Relaxed structures from a DFT study of Cl on Zr's site in free-standing monolayer ZrNCl (β)

They can include metastable forms and reference structures, such as a clean host or a free molecule. Learned potentials proposed many of the starting structures, and made any amorphous part.

A slab (Cl55N54Zr53, net moment 1 μB), relaxed in r2SCAN+rVV10:
162
Lattice="16.2167 9.3627 0 -16.2167 9.3627 0 0 0 22" pbc="T T F"
Cl 3.692 2.133 7.785
Cl -3.718 2.201 7.809
Cl -1.786 5.288 7.846
Cl -14.324 8.313 7.798
Cl 10.727 8.303 7.836
Cl 0.045 14.442 7.839
Cl -3.664 14.504 7.837
Cl -1.837 17.662 7.82
Cl -8.982 5.209 7.88
Cl 1.826 5.151 7.926
Cl 5.379 5.17 7.931
Cl 8.945 5.165 7.886
Cl -5.424 5.258 7.873
Cl -7.231 8.345 7.899
Cl 0.019 8.343 7.878
Cl 3.608 8.291 7.895
Cl 7.173 8.288 7.884
Cl -10.814 8.371 7.934
Cl -3.624 8.357 7.875
Cl -9.048 11.436 7.934
Cl -5.453 11.431 7.886
Cl -1.814 11.421 7.865
Cl 1.837 11.407 7.872
Cl 5.424 11.409 7.874
Cl 8.977 11.445 7.864
Cl 3.69 14.528 7.85
Cl -0.032 1.999 7.961
Zr -14.154 10.531 9.423
Zr -2.132 1.234 9.636
Zr -3.635 16.625 9.619
Zr -7.201 4.166 9.691
Zr 0.003 4.213 9.694
Zr 7.193 4.153 9.731
Zr -3.642 4.265 9.677
Zr -12.568 7.258 9.684
Zr -8.984 7.274 9.711
Zr -5.418 7.314 9.697
Zr -1.804 7.328 9.674
Zr 1.805 7.311 9.707
Zr 5.412 7.277 9.715
Zr 8.989 7.263 9.678
Zr -7.207 10.413 9.719
Zr -3.62 10.404 9.689
Zr 0.006 10.412 9.69
Zr 3.623 10.379 9.695
Zr 7.196 10.39 9.688
Zr 10.718 10.41 9.669
Zr 1.868 13.446 9.68
Zr -5.432 13.517 9.68
Zr -1.84 13.451 9.674
Zr 5.442 13.5 9.675
Zr 0.013 16.308 9.663
Zr 3.619 4.198 9.778
Zr -10.764 10.397 9.783
N -15.746 9.16 10.008
N -5.407 3.139 10.13
N -1.819 3.304 10.078
N -10.772 6.219 10.134
N 10.78 6.224 10.101
N -3.61 6.312 10.14
N -0.001 6.288 10.133
N 15.534 9.07 10.14
N 8.969 9.339 10.136
N -1.804 9.396 10.137
N 12.482 9.358 10.051
N 3.66 12.444 10.14
N -3.645 12.464 10.137
N 0.015 12.477 10.133
N 7.233 12.467 10.138
N -1.874 15.501 10.055
N 1.947 15.506 10.081
N 1.856 3.046 10.219
N 5.374 3.102 10.216
N -7.196 6.245 10.156
N 7.193 6.218 10.168
N 3.603 6.256 10.185
N 5.41 9.344 10.158
N -12.641 9.439 10.228
N -8.993 9.358 10.193
N -5.418 9.378 10.161
N 1.809 9.373 10.153
N -7.236 12.484 10.17
N -2.025 1.226 11.686
N 0.044 16.307 11.708
N 0.034 4.245 11.828
N -12.527 7.272 11.829
N -1.807 7.329 11.842
N 9.004 7.271 11.849
N 12.597 7.28 11.754
N 10.771 10.41 11.842
N -1.818 13.482 11.844
N 5.443 13.498 11.844
N 7.182 4.148 11.901
N -7.2 4.163 11.86
N -3.628 4.219 11.851
N 3.584 4.201 11.936
N -8.987 7.271 11.878
N -5.413 7.303 11.872
N 1.802 7.31 11.874
N 5.417 7.283 11.888
N -10.789 10.366 11.94
N -7.199 10.415 11.894
N -3.61 10.408 11.863
N 0.005 10.41 11.86
N 3.618 10.385 11.87
N 7.207 10.396 11.863
N -5.42 13.527 11.85
N 1.843 13.469 11.853
Cl 1.33 0.797 12.133
Zr -5.394 3.117 12.302
Zr -1.824 3.147 12.308
Zr -7.187 6.231 12.332
Zr 7.219 6.24 12.341
Zr -3.606 6.276 12.325
Zr -0.023 6.315 12.313
Zr 10.83 6.255 12.28
Zr -5.397 9.376 12.34
Zr -1.804 9.397 12.317
Zr 1.803 9.388 12.33
Zr 5.42 9.364 12.337
Zr 9.015 9.353 12.319
Zr 12.634 9.369 12.271
Zr -7.203 12.496 12.343
Zr -3.611 12.493 12.32
Zr 0.003 12.497 12.306
Zr 3.633 12.463 12.326
Zr 7.234 12.466 12.317
Zr -1.789 15.611 12.277
Zr 1.812 15.562 12.319
Zr 5.453 15.552 12.314
Zr 5.397 3.117 12.383
Zr 1.733 3.286 12.438
Zr 3.61 6.29 12.359
Zr -12.515 9.219 12.441
Zr -8.965 9.345 12.365
Cl 14.363 8.292 13.944
Cl -3.619 2.108 14.102
Cl 3.544 2.051 14.124
Cl -5.407 5.216 14.128
Cl 9.011 5.205 14.126
Cl -1.826 5.312 14.103
Cl -3.604 8.348 14.131
Cl 3.61 8.336 14.149
Cl 7.218 8.316 14.136
Cl 10.809 8.312 14.085
Cl -0.005 8.351 14.128
Cl -1.804 11.442 14.123
Cl 1.816 11.429 14.128
Cl 5.429 11.429 14.131
Cl 9.012 11.442 14.122
Cl -5.405 11.457 14.139
Cl 0.016 14.512 14.122
Cl 3.687 14.489 14.108
Cl 7.229 14.546 14.129
Cl -3.619 14.569 14.088
Cl -0.08 2.481 14.215
Cl 5.401 5.203 14.163
Cl 1.802 5.294 14.159
Cl -10.737 8.278 14.162
Cl -7.192 8.321 14.152
Cl -9.012 11.443 14.165
Cl 2.095 17.427 14.21

A slab (Cl55N54Zr53, net moment 1 μB), relaxed in HSE06:
162
Lattice="16.2183 9.3637 0 -16.2183 9.3637 0 0 0 22" pbc="T T F"
Cl 3.698 2.138 7.797
Cl -3.716 2.198 7.833
Cl -14.303 8.333 7.811
Cl -1.838 17.662 7.848
Cl -8.979 5.207 7.899
Cl 1.824 5.152 7.948
Cl 8.941 5.163 7.908
Cl -5.422 5.256 7.894
Cl -1.787 5.29 7.867
Cl -7.229 8.342 7.92
Cl 0.017 8.347 7.899
Cl 3.606 8.294 7.916
Cl 7.17 8.287 7.905
Cl 10.722 8.3 7.856
Cl -3.625 8.358 7.896
Cl -5.457 11.43 7.907
Cl -1.818 11.424 7.886
Cl 1.836 11.411 7.893
Cl 5.425 11.41 7.894
Cl 8.979 11.443 7.885
Cl 0.041 14.441 7.858
Cl -3.673 14.502 7.857
Cl 3.693 14.528 7.868
Cl -0.027 1.994 7.991
Cl 5.378 5.171 7.954
Cl -10.81 8.372 7.956
Cl -9.049 11.437 7.956
Zr -14.134 10.542 9.433
Zr 12.574 7.259 9.638
Zr -7.202 4.164 9.709
Zr 0.001 4.215 9.712
Zr -3.643 4.265 9.698
Zr -12.568 7.257 9.697
Zr -8.983 7.272 9.728
Zr -5.419 7.313 9.716
Zr -1.806 7.329 9.692
Zr 1.803 7.315 9.725
Zr 5.411 7.28 9.734
Zr 8.986 7.263 9.697
Zr -7.205 10.412 9.738
Zr -3.622 10.403 9.707
Zr 0.004 10.414 9.708
Zr 3.622 10.381 9.713
Zr 7.195 10.391 9.706
Zr 10.715 10.408 9.69
Zr 14.077 10.596 9.662
Zr -1.847 13.448 9.693
Zr 1.868 13.447 9.697
Zr -5.436 13.516 9.698
Zr 5.442 13.5 9.691
Zr 0.003 16.292 9.683
Zr 3.623 4.205 9.799
Zr 7.193 4.154 9.751
Zr -10.756 10.399 9.804
N -15.719 9.144 10.018
N -5.409 3.138 10.142
N -1.82 3.305 10.09
N -10.772 6.218 10.141
N 10.773 6.221 10.112
N -0.003 6.291 10.143
N 15.571 9.09 10.136
N 8.966 9.339 10.146
N -1.805 9.397 10.147
N 12.476 9.355 10.062
N 3.659 12.446 10.149
N -3.65 12.461 10.147
N 0.012 12.479 10.143
N 7.233 12.467 10.147
N -1.884 15.497 10.065
N 1.946 15.509 10.087
N 1.865 3.051 10.227
N 5.374 3.103 10.23
N -7.196 6.244 10.166
N 7.19 6.219 10.18
N -3.611 6.311 10.151
N 3.602 6.263 10.196
N 5.409 9.346 10.168
N -12.632 9.448 10.235
N -8.988 9.357 10.204
N -5.419 9.376 10.172
N 1.807 9.376 10.163
N -7.239 12.483 10.182
N -2.054 1.235 11.691
N 0.035 16.282 11.707
N 0.036 4.248 11.827
N -12.525 7.275 11.825
N -1.808 7.33 11.844
N 12.589 7.276 11.755
N 10.763 10.411 11.844
N -1.824 13.476 11.846
N 5.442 13.499 11.844
N 7.184 4.149 11.904
N -7.202 4.162 11.861
N -3.633 4.221 11.853
N 3.588 4.211 11.94
N -8.988 7.268 11.878
N -5.414 7.302 11.874
N 1.8 7.314 11.876
N 5.417 7.287 11.891
N 9 7.272 11.851
N -10.78 10.367 11.944
N -7.197 10.415 11.897
N -3.612 10.405 11.865
N 0.003 10.412 11.861
N 3.617 10.388 11.871
N 7.205 10.398 11.864
N -5.423 13.526 11.852
N 1.842 13.468 11.852
Cl 1.361 0.814 12.139
Zr -5.397 3.116 12.297
Zr -1.833 3.15 12.302
Zr -7.188 6.229 12.326
Zr 7.218 6.242 12.337
Zr -3.608 6.277 12.32
Zr -0.024 6.318 12.305
Zr 10.826 6.253 12.275
Zr -5.397 9.374 12.334
Zr -1.805 9.397 12.311
Zr 1.801 9.391 12.324
Zr 5.418 9.367 12.331
Zr 9.01 9.353 12.314
Zr 12.622 9.368 12.268
Zr -7.204 12.496 12.339
Zr -3.616 12.49 12.315
Zr 0 12.498 12.299
Zr 3.633 12.464 12.318
Zr 7.232 12.467 12.31
Zr -1.8 15.601 12.272
Zr 1.81 15.558 12.308
Zr 5.454 15.552 12.303
Zr 5.401 3.119 12.381
Zr 1.736 3.3 12.435
Zr 3.61 6.297 12.354
Zr -12.502 9.216 12.437
Zr -8.961 9.344 12.36
Cl -1.884 17.637 13.945
Cl -3.63 2.111 14.098
Cl 3.552 2.054 14.116
Cl -5.411 5.216 14.119
Cl 9.01 5.205 14.118
Cl -1.828 5.313 14.092
Cl -7.193 8.32 14.144
Cl -3.605 8.347 14.123
Cl 3.609 8.339 14.141
Cl 7.217 8.319 14.128
Cl 10.802 8.311 14.077
Cl -0.008 8.352 14.118
Cl -1.807 11.44 14.115
Cl 1.815 11.431 14.118
Cl 5.426 11.432 14.121
Cl 9.007 11.443 14.114
Cl -5.405 11.456 14.131
Cl 0.014 14.504 14.115
Cl 3.686 14.491 14.093
Cl 7.227 14.546 14.119
Cl -3.625 14.564 14.079
Cl -0.077 2.495 14.203
Cl 5.404 5.206 14.156
Cl 1.801 5.3 14.152
Cl -10.735 8.276 14.154
Cl -9.009 11.445 14.159
Cl 2.109 17.423 14.196

A slab (Cl55N54Zr53, charge +2, net moment 1 μB), relaxed in HSE06:
162
Lattice="16.2183 9.3637 0 -16.2183 9.3637 0 0 0 22" pbc="T T F"
Cl 0.076 2.271 7.697
Cl 14.263 8.242 7.826
Cl 1.911 17.618 7.845
Cl -1.804 5.228 7.919
Cl -12.587 11.432 7.938
Cl 12.518 11.444 7.867
Cl -5.399 5.174 7.95
Cl 1.831 5.184 7.964
Cl 5.403 5.182 7.991
Cl 9.037 5.231 7.996
Cl -10.8 8.321 7.972
Cl -7.193 8.333 7.964
Cl 3.598 8.316 7.976
Cl 7.231 8.309 7.989
Cl -3.598 8.355 7.96
Cl 0.003 8.359 7.958
Cl 5.401 11.433 7.973
Cl 9.029 11.407 7.987
Cl -9.013 11.45 7.987
Cl -5.386 11.487 7.988
Cl -1.797 11.513 8.001
Cl 1.784 11.485 7.992
Cl 7.234 14.541 7.955
Cl -3.565 14.63 8.041
Cl -0.021 14.601 7.982
Cl 3.596 14.564 7.981
Cl 10.959 8.411 8.112
Zr -1.646 1.111 9.269
Zr -14.426 10.341 9.597
Zr 0.039 16.748 9.633
Zr -3.593 4.176 9.69
Zr 0.025 4.186 9.683
Zr -12.585 7.27 9.738
Zr -8.986 7.276 9.741
Zr -5.392 7.299 9.737
Zr -1.795 7.315 9.72
Zr 1.803 7.298 9.745
Zr 5.417 13.512 9.749
Zr 9.008 13.524 9.746
N -0.034 0.07 9.757
Zr 3.583 4.12 9.775
Zr 5.383 7.262 9.77
Zr 8.99 7.267 9.791
Zr -10.821 10.383 9.775
Zr -7.207 10.407 9.763
Zr -3.592 10.439 9.767
Zr -0.001 10.442 9.766
Zr 3.588 10.414 9.765
Zr 7.178 10.391 9.761
Zr 10.757 10.435 9.812
Zr -9.029 13.509 9.775
Zr -5.408 13.521 9.782
Zr -1.779 13.583 9.818
Zr 1.804 13.566 9.791
Zr -3.577 16.621 9.821
N -1.757 3.103 10.098
N 1.773 2.997 10.213
N -10.773 6.221 10.188
N -7.178 6.229 10.191
N -3.591 6.234 10.169
N 3.585 6.206 10.215
N 7.199 6.23 10.227
N 0 6.255 10.165
N 5.384 9.347 10.216
N -12.646 9.355 10.224
N -9.008 9.359 10.212
N -5.392 9.382 10.208
N -1.797 9.394 10.203
N 1.788 9.378 10.212
N 9 9.365 10.229
N -10.839 12.465 10.228
N -7.215 12.491 10.225
N -3.577 12.533 10.245
N -0.006 12.537 10.247
N 3.597 12.499 10.221
N 7.227 12.466 10.206
N 10.823 12.458 10.212
N -5.383 15.614 10.236
N 1.776 15.666 10.236
N -1.732 15.728 10.295
N 12.895 9.559 10.4
N 13.739 10.183 11.262
N -3.569 4.147 11.84
N -0.027 4.175 11.819
N -7.179 4.146 11.898
N 3.518 4.106 11.91
N -12.529 7.237 11.876
N -8.966 7.266 11.889
N -5.379 7.288 11.886
N -1.801 7.306 11.869
N 1.788 7.29 11.893
N 5.374 7.257 11.916
N 8.987 7.265 11.927
N 12.564 7.3 11.938
N -14.627 10.081 11.869
N -10.829 10.368 11.924
N -7.204 10.4 11.913
N -3.594 10.438 11.916
N -0.002 10.449 11.915
N 3.59 10.408 11.915
N 7.18 10.387 11.915
N 10.781 10.357 11.943
N -9.048 13.501 11.921
N -5.425 13.519 11.93
N 5.435 13.502 11.897
N 1.818 13.574 11.936
N 0.159 17.013 11.886
N -1.796 13.639 11.956
Zr -1.811 3.141 12.22
Zr 1.695 3.059 12.328
Zr -7.175 6.241 12.344
Zr -3.583 6.259 12.32
Zr -0.01 6.261 12.32
Zr -5.403 3.125 12.357
Zr -10.744 6.208 12.35
Zr 3.562 6.211 12.356
Zr 7.163 6.213 12.375
Zr -12.598 9.263 12.397
Zr -8.999 9.346 12.362
Zr 5.368 9.346 12.368
Zr 8.933 9.344 12.386
Zr -5.391 9.374 12.358
Zr -1.796 9.39 12.354
Zr 1.787 9.377 12.363
Zr -10.858 12.45 12.367
Zr -7.234 12.465 12.376
Zr -3.594 12.515 12.386
Zr 0.011 12.535 12.386
Zr 3.614 12.49 12.369
Zr 7.216 12.472 12.359
Zr -5.458 15.559 12.391
Zr -1.794 15.723 12.416
Zr 1.9 15.66 12.403
Cl -15.966 9.231 12.463
Zr 12.406 9.248 12.644
Cl -0.168 2.214 14.023
Cl 3.464 2.002 14.084
Cl -3.513 2.068 14.101
Cl -8.961 5.181 14.137
Cl -5.348 5.171 14.116
Cl -1.814 5.178 14.059
Cl 1.733 5.159 14.101
Cl 5.345 5.16 14.146
Cl -10.72 8.287 14.135
Cl -7.172 8.304 14.137
Cl -3.585 8.321 14.128
Cl -0.017 8.325 14.13
Cl 3.571 8.308 14.145
Cl 5.412 11.432 14.148
Cl 3.68 14.516 14.139
Cl 0.014 14.731 14.117
Cl 8.975 5.182 14.165
Cl 7.166 8.303 14.16
Cl 14.22 8.315 14.222
Cl -9.036 11.424 14.152
Cl -5.405 11.45 14.154
Cl 9.026 11.437 14.152
Cl -1.794 11.497 14.154
Cl 1.794 11.474 14.155
Cl -3.617 14.607 14.16
Cl -13.993 8.089 14.303
Cl 10.668 8.274 14.282

A slab (Cl55N54Zr53, charge +2, net moment 1 μB), relaxed in HSE06:
162
Lattice="16.2183 9.3637 0 -16.2183 9.3637 0 0 0 22" pbc="T T F"
Cl 0.183 2.387 7.117
Cl 14.271 8.256 7.526
Cl -5.388 5.104 7.64
Cl -1.82 5.178 7.597
Cl 5.428 5.222 7.624
Cl 1.828 5.295 7.578
Cl -10.756 8.285 7.612
Cl -7.171 8.291 7.623
Cl -3.6 8.323 7.617
Cl -0.013 8.392 7.604
Cl 3.606 8.376 7.622
Cl 12.48 11.334 7.612
Cl -12.567 11.436 7.629
Cl -8.976 11.443 7.628
Cl -5.391 11.464 7.641
Cl -1.816 11.513 7.648
Cl 5.395 11.463 7.644
Cl 7.237 14.523 7.632
Cl 1.857 17.631 7.591
Cl 9.057 5.254 7.669
Cl 7.244 8.336 7.659
Cl 9.011 11.401 7.676
Cl 1.769 11.518 7.653
Cl -3.624 14.628 7.694
Cl -0.071 14.645 7.675
Cl 3.566 14.571 7.659
Cl 10.974 8.426 7.85
Zr -1.356 1.231 8.575
Zr 0.054 4.249 9.342
Zr -3.571 4.122 9.385
Zr 3.616 4.18 9.39
Zr -8.987 7.263 9.407
Zr -5.389 7.263 9.405
Zr -1.801 7.319 9.382
Zr 1.809 7.341 9.385
Zr 5.379 7.295 9.42
Zr -10.777 10.376 9.412
Zr -7.199 10.381 9.418
Zr -3.607 10.412 9.421
Zr -0.011 10.45 9.422
Zr 7.141 10.418 9.443
Zr 3.573 10.451 9.428
Zr -9.027 13.505 9.426
Zr 5.401 13.531 9.434
Zr 9.001 13.517 9.441
Zr 3.63 16.629 9.416
Zr 0.017 16.776 9.362
N -0.019 0.162 9.5
Zr 8.959 7.259 9.477
Zr -14.298 10.42 9.465
Zr 10.67 10.426 9.531
Zr -5.425 13.491 9.451
Zr -1.813 13.545 9.456
Zr 1.776 13.588 9.47
Zr -3.63 16.571 9.54
N -1.687 2.958 9.757
N 1.775 3.175 9.779
N -3.583 6.19 9.83
N 0.006 6.312 9.813
N 3.59 6.263 9.848
N -12.533 9.292 9.841
N -10.771 6.223 9.864
N -7.177 6.206 9.867
N 7.19 6.24 9.883
N -8.98 9.338 9.864
N -5.389 9.344 9.867
N -1.806 9.393 9.861
N 1.782 9.414 9.865
N 5.368 9.379 9.882
N 8.956 9.375 9.923
N 10.817 12.416 9.914
N -10.813 12.478 9.856
N -7.215 12.47 9.882
N -3.607 12.503 9.901
N -0.025 12.539 9.907
N 3.578 12.526 9.896
N 7.213 12.483 9.896
N -5.391 15.595 9.948
N -1.853 15.679 9.948
N 1.718 15.685 9.92
N 13.305 9.6 10.058
N 13.468 10.045 11.118
N -3.537 4.106 11.493
N -0.037 4.242 11.469
N 3.596 4.172 11.531
N -5.372 7.257 11.55
N -1.813 7.306 11.528
N 1.796 7.323 11.541
N -14.199 10.507 11.483
N 3.659 16.596 11.55
N -8.963 7.258 11.559
N 5.377 7.285 11.565
N 8.968 7.262 11.6
N -10.774 10.396 11.563
N -7.192 10.382 11.571
N -3.609 10.413 11.575
N -0.016 10.447 11.576
N 3.578 10.432 11.582
N 7.163 10.405 11.601
N -9.028 13.513 11.572
N -5.435 13.503 11.604
N 5.418 13.516 11.585
N 9.053 13.487 11.59
N -1.828 13.57 11.605
N 1.793 13.574 11.613
N 0.007 16.714 11.562
N 12.517 7.42 11.723
N 10.848 10.252 11.66
Zr -1.699 3.186 11.909
Zr 1.808 3.086 11.969
Zr -10.775 6.238 12.028
Zr -7.179 6.227 12.022
Zr -3.575 6.231 11.977
Zr 3.572 6.239 12.004
Zr 7.14 6.213 12.039
Zr 0.005 6.297 11.981
Zr -8.998 9.34 12.026
Zr -5.397 9.342 12.022
Zr -12.605 9.368 12.036
Zr -1.805 9.382 12.017
Zr 1.783 9.394 12.024
Zr 5.347 9.367 12.041
Zr -7.244 12.442 12.039
Zr -10.841 12.461 12.009
Zr 3.596 12.512 12.048
Zr 7.198 12.49 12.049
Zr 10.841 12.456 12.047
Zr 8.903 9.344 12.07
Zr -3.623 12.467 12.054
Zr 0.003 12.518 12.056
Zr -5.497 15.534 12.083
Zr -1.834 15.589 12.059
Zr 1.882 15.673 12.094
Cl -0.669 17.903 12.585
Zr 12.292 9.113 12.905
Cl -0.155 2.096 13.571
Cl -1.795 5.195 13.737
Cl 3.62 2.116 13.818
Cl -3.512 2.179 13.801
Cl -8.961 5.18 13.818
Cl -5.327 5.151 13.782
Cl 1.753 5.21 13.761
Cl 5.37 5.199 13.803
Cl -10.722 8.296 13.806
Cl -7.159 8.288 13.806
Cl -3.587 8.304 13.791
Cl -0.022 8.336 13.794
Cl 3.565 8.329 13.809
Cl 7.114 8.313 13.829
Cl -9.001 11.428 13.814
Cl -5.406 11.428 13.824
Cl 5.396 11.445 13.832
Cl 9.041 11.416 13.831
Cl -1.817 11.474 13.823
Cl 1.775 11.472 13.829
Cl -7.259 14.523 13.838
Cl 3.646 14.54 13.833
Cl -3.646 14.589 13.836
Cl -0.055 14.676 13.835
Cl -14.126 8.211 13.864
Cl 10.359 8.182 14.091
Cl 13.48 8.557 14.883

A slab (Cl55N54Zr53, charge +1, net moment 2 μB), relaxed in HSE06:
162
Lattice="16.2183 9.3637 0 -16.2183 9.3637 0 0 0 22" pbc="T T F"
Cl 0.053 2.25 7.237
Cl -1.818 5.178 7.525
Cl 5.418 5.21 7.536
Cl 1.81 5.254 7.502
Cl -10.778 8.289 7.529
Cl -7.183 8.299 7.53
Cl -3.6 8.329 7.524
Cl -0.009 8.376 7.516
Cl 3.608 8.358 7.53
Cl -8.992 11.444 7.539
Cl 12.516 11.425 7.48
Cl -5.395 11.467 7.546
Cl 7.235 14.526 7.54
Cl -1.91 17.615 7.463
Cl 1.813 17.648 7.54
Cl -5.393 5.13 7.552
Cl 9.054 5.245 7.572
Cl 7.248 8.333 7.563
Cl -12.605 11.429 7.56
Cl 9.034 11.405 7.585
Cl -1.809 11.504 7.553
Cl 1.78 11.502 7.56
Cl 5.406 11.455 7.551
Cl -3.611 14.624 7.601
Cl -0.053 14.627 7.592
Cl 3.564 14.573 7.573
Cl 10.943 8.398 7.695
Zr -1.524 1.13 8.804
Zr -3.584 4.135 9.316
Zr 0.027 4.22 9.286
Zr 3.599 4.166 9.321
Zr -8.992 7.264 9.323
Zr -5.396 7.27 9.318
Zr -1.801 7.312 9.303
Zr 1.807 7.321 9.306
Zr 5.388 7.287 9.332
Zr -10.8 10.375 9.337
Zr -7.207 10.39 9.33
Zr -3.609 10.412 9.331
Zr -0.003 10.439 9.335
Zr 3.589 10.435 9.338
Zr -9.029 13.508 9.34
Zr 5.409 13.524 9.346
Zr 3.619 16.626 9.349
Zr 0.008 16.756 9.326
Zr 8.984 7.271 9.382
Zr -14.35 10.408 9.413
Zr 7.181 10.407 9.354
Zr 10.761 10.414 9.437
Zr -5.418 13.51 9.361
Zr -1.81 13.541 9.366
Zr 9.011 13.508 9.353
Zr 1.783 13.575 9.387
Zr -3.614 16.619 9.444
N -0.045 0.106 9.565
N -1.734 3.006 9.746
N 1.76 3.168 9.731
N -3.591 6.215 9.749
N 0.003 6.297 9.738
N -10.773 6.219 9.778
N -7.182 6.209 9.777
N 7.195 6.239 9.789
N 3.591 6.252 9.764
N -12.558 9.292 9.77
N -8.991 9.343 9.775
N -5.397 9.354 9.774
N -1.804 9.391 9.771
N 1.791 9.399 9.775
N 5.389 9.371 9.787
N 8.999 9.368 9.831
N 10.828 12.424 9.831
N -10.821 12.475 9.775
N -7.214 12.478 9.788
N -3.609 12.5 9.804
N -0.016 12.525 9.817
N 3.589 12.511 9.803
N 7.22 12.477 9.801
N 12.875 9.545 9.892
N -5.382 15.612 9.851
N -1.845 15.662 9.865
N 1.73 15.663 9.854
N 13.477 10.008 10.898
N -3.564 4.15 11.435
N -0.047 4.24 11.42
N -14.202 10.505 11.433
N 3.592 4.167 11.462
N -8.967 7.262 11.472
N -5.386 7.271 11.465
N -1.811 7.309 11.45
N 1.799 7.313 11.461
N 5.381 7.279 11.477
N 8.973 7.257 11.509
N -10.783 10.394 11.485
N -7.199 10.391 11.481
N -3.61 10.41 11.483
N -0.008 10.432 11.488
N 3.591 10.417 11.49
N 7.181 10.4 11.506
N -9.029 13.512 11.485
N -5.43 13.511 11.511
N -1.824 13.538 11.514
N 1.806 13.547 11.531
N 5.424 13.508 11.496
N 9.046 13.493 11.501
N 3.663 16.588 11.479
N 0.022 16.665 11.528
N 12.541 7.383 11.636
N 10.833 10.29 11.608
Zr 1.795 3.084 11.911
Zr -1.739 3.204 11.866
Zr -10.771 6.232 11.941
Zr -7.185 6.229 11.93
Zr -3.587 6.249 11.9
Zr 3.578 6.234 11.921
Zr 7.155 6.216 11.943
Zr 0.002 6.29 11.904
Zr -9.003 9.345 11.936
Zr -5.405 9.351 11.929
Zr -1.804 9.38 11.927
Zr 1.793 9.382 11.933
Zr 5.369 9.359 11.943
Zr -10.843 12.462 11.927
Zr -7.24 12.455 11.944
Zr 8.935 9.345 11.977
Zr -12.611 9.364 11.966
Zr -3.624 12.465 11.958
Zr 0.008 12.501 11.967
Zr 3.609 12.494 11.955
Zr 7.209 12.482 11.955
Zr 10.836 12.461 11.967
Zr -5.479 15.554 11.988
Zr -1.839 15.563 11.971
Zr 1.893 15.642 12.026
Cl -0.672 17.778 12.627
Zr 12.381 9.171 12.685
Cl -0.171 2.078 13.498
Cl -3.521 2.228 13.725
Cl -8.966 5.183 13.734
Cl -5.355 5.179 13.711
Cl -1.804 5.223 13.68
Cl 1.76 5.216 13.698
Cl 5.379 5.201 13.723
Cl -10.711 8.294 13.729
Cl -7.167 8.3 13.722
Cl -3.595 8.317 13.712
Cl -0.016 8.337 13.715
Cl 3.577 8.324 13.725
Cl 7.13 8.309 13.742
Cl -8.998 11.432 13.731
Cl -5.408 11.43 13.736
Cl 1.788 11.447 13.745
Cl 5.403 11.433 13.744
Cl -1.816 11.455 13.738
Cl 3.63 2.115 13.756
Cl -14.094 8.184 13.812
Cl 9.016 11.434 13.759
Cl -7.251 14.526 13.75
Cl 3.66 14.514 13.757
Cl -3.636 14.57 13.758
Cl -0.043 14.608 13.764
Cl 10.429 8.203 13.942
Cl 13.468 8.664 14.763
